Relaxed surfaces of CsO6Ba6 (R3m)

Miller indices refer to the conventional cell with roughly a = 4.0 Å, c = 68.4 Å. A slab's termination, or an adsorbate's site, needn't be the most stable one. Unless it was free, the lattice is the bulk crystal's, which may come from another functional.

A (0001) slab (6 Ba, 1 Cs and 6 O atoms), relaxed in r2SCAN+rVV10 with the first 7 atoms held:
13
Lattice="3.9444 0 0 -1.9722 3.416 0 0 0 35.4138" pbc="T T F"
O 0 0 13.259
Ba 1.972 1.139 14.555
O 0 2.277 16.43
Ba 0 0 17.727
O 1.972 1.139 19.602
Ba 0 2.277 20.898
O 0 0 22.778
Cs 0 0 8.222
O 1.972 1.139 10.082
Ba 0 2.277 11.411
Ba 1.972 1.139 24.071
O 0 2.277 26.01
Ba 0 0 27.24

A (0 1 -1 11) slab (24 Ba, 4 Cs and 24 O atoms), relaxed in r2SCAN+rVV10 with the first 19 atoms held:
52
Lattice="3.9444 0 0 1.9722 27.0109 0 0 0 28.7394" pbc="T T F"
O 3.944 10.087 12.181
Ba 1.972 7.893 12.318
O 3.944 6.217 12.726
Ba 1.972 4.028 12.866
O 3.944 2.351 13.273
Ba 1.972 0.161 13.412
O 1.972 25.496 13.82
Ba 3.944 23.303 13.958
Ba 3.944 14.026 14.243
O 1.972 21.629 14.367
Cs 3.944 19.421 14.496
O 1.972 12.408 14.681
Ba 3.944 10.171 14.796
O 1.972 8.503 15.208
Ba 3.944 6.309 15.345
O 1.972 4.633 15.753
Ba 3.944 2.443 15.892
O 1.972 0.767 16.3
Ba 1.972 25.588 16.439
Ba 3.944 16.633 7.673
O 1.972 15.398 8.619
Ba 3.944 13.112 8.739
Ba 3.944 9.447 9.31
O 1.972 11.61 9.345
O 1.972 7.845 9.773
Ba 3.944 5.66 9.886
O 1.972 4.067 10.283
Ba 3.944 1.84 10.467
O 1.972 0.285 10.824
Ba 1.972 25.017 11.024
Ba 1.972 15.62 11.147
Cs 1.972 21.231 11.207
O 3.944 23.505 11.321
O 3.944 13.988 11.567
Ba 1.972 11.73 11.89
O 3.944 23.875 16.8
Ba 1.972 21.763 17.019
O 3.944 10.875 17.349
Ba 1.972 12.323 17.431
O 3.944 20.043 17.516
Ba 1.972 8.552 17.823
Cs 1.972 17.912 17.797
O 3.944 6.982 17.9
Ba 1.972 4.753 18.343
O 3.944 3.106 18.444
Ba 1.972 0.955 18.876
O 1.972 26.258 18.985
Ba 3.944 24.19 19.415
O 1.972 22.464 19.58
Ba 3.944 20.483 20.043
O 1.972 18.722 20.503
Cs 3.944 17.091 21.511

A (0 1 -1 11) slab (48 Ba, 8 Cs and 48 O atoms), relaxed in r2SCAN+rVV10 with the first 40 atoms held:
104
Lattice="7.8889 0 0 1.9722 27.0109 0 0 0 28.4861" pbc="T T F"
O 1.972 19.858 12.172
O 5.917 19.858 12.172
Ba 3.944 17.668 12.311
Ba 7.889 17.668 12.311
O 1.972 15.992 12.718
O 5.917 15.992 12.718
Ba 3.944 13.799 12.856
Ba 7.889 13.799 12.856
Ba 3.944 4.522 13.141
Ba 7.889 4.522 13.141
O 1.972 12.125 13.265
O 5.917 12.125 13.265
Cs 3.944 9.917 13.395
Cs 7.889 9.917 13.395
O 1.972 2.904 13.58
O 5.917 2.904 13.58
Ba 3.944 0.667 13.694
Ba 7.889 0.667 13.694
O 3.944 26.01 14.106
O 7.889 26.01 14.106
Ba 1.972 23.816 14.243
Ba 5.917 23.816 14.243
O 3.944 22.14 14.651
O 7.889 22.14 14.651
Ba 1.972 19.95 14.79
Ba 5.917 19.95 14.79
O 3.944 18.274 15.198
O 7.889 18.274 15.198
Ba 1.972 16.084 15.337
Ba 5.917 16.084 15.337
O 3.944 14.407 15.745
O 7.889 14.407 15.745
Ba 1.972 12.215 15.883
Ba 5.917 12.215 15.883
Ba 1.972 2.938 16.168
Ba 5.917 2.938 16.168
O 3.944 10.541 16.292
O 7.889 10.541 16.292
Cs 1.972 8.333 16.421
Cs 5.917 8.333 16.421
Ba 5.883 26.319 7.774
O 4.239 24.878 8.734
O 7.546 24.895 8.727
Ba 1.972 23.252 8.801
Ba 5.917 22.875 8.929
O 3.801 21.333 9.323
O 8.016 21.322 9.325
Ba 5.919 19.267 9.426
Ba 1.972 19.383 9.373
Ba 2.447 5.643 9.601
Ba 6.387 5.827 9.75
O 3.99 17.626 9.767
O 7.841 17.625 9.766
Ba 1.972 15.513 9.909
Ba 5.916 15.483 9.903
Cs 1.972 11.719 10.158
Cs 5.917 11.714 10.169
O 3.93 13.919 10.244
O 7.903 13.919 10.244
Ba 1.753 2.102 10.536
Ba 5.729 2.174 10.534
O 0.443 4.529 10.636
O 4.426 4.592 10.684
O 3.852 0.642 11.091
O 7.751 0.722 11.194
Ba 3.985 25.408 11.179
Ba 7.896 25.45 11.155
O 1.965 23.756 11.471
O 5.91 23.671 11.619
Ba 3.927 21.558 11.879
Ba 7.908 21.569 11.879
O 3.944 1.421 16.591
O 7.889 1.475 16.618
Ba 3.987 26.05 16.754
Ba 7.844 26.05 16.754
O 1.971 24.523 17.021
Ba 3.988 22.167 17.329
Ba 7.844 22.167 17.329
O 5.915 24.339 17.292
O 5.916 20.503 17.364
Ba 3.979 18.336 17.8
Ba 7.854 18.337 17.8
O 1.972 16.739 17.917
O 5.917 16.693 17.939
O 1.971 20.565 18.032
Ba 3.944 14.552 18.326
Ba 7.888 14.553 18.326
O 1.972 12.853 18.46
O 5.917 12.857 18.459
Ba 3.943 10.786 18.844
Ba 7.888 10.789 18.842
O 1.973 9.034 19.124
O 5.918 9.035 19.126
Ba 3.945 1.255 19.328
Ba 7.89 1.454 19.271
O 3.881 26.899 19.253
O 7.954 26.901 19.253
Ba 1.971 24.847 19.676
O 3.682 23.001 19.881
O 8.147 23.002 19.881
Ba 5.914 24.225 19.852
Cs 3.945 7.25 20.03
Cs 7.889 7.271 20.053
Ba 1.97 21.284 20.359
